Relaxed crystal structures

BaAl2GeS6 (P1), relaxed in r2SCAN:
{"group": "P1", "cell": {"a": 6.236, "b": 6.273, "c": 6.38, "alpha": 99.54, "beta": 102.26, "gamma": 99.28}, "sites": [["Ba", "1a", 0, 0, 0], ["Al", "1a", 0.2041, 0.4772, 0.5886], ["Al", "1a", 0.467, 0.6143, 0.1741], ["Ge", "1a", 0.6195, 0.1909, 0.4479], ["S", "1a", 0.1379, 0.5662, 0.2598], ["S", "1a", 0.296, 0.141, 0.5403], ["S", "1a", 0.429, 0.7396, 0.8628], ["S", "1a", 0.5687, 0.2819, 0.1227], ["S", "1a", 0.7466, 0.8776, 0.4145], ["S", "1a", 0.8881, 0.4154, 0.7154]]}
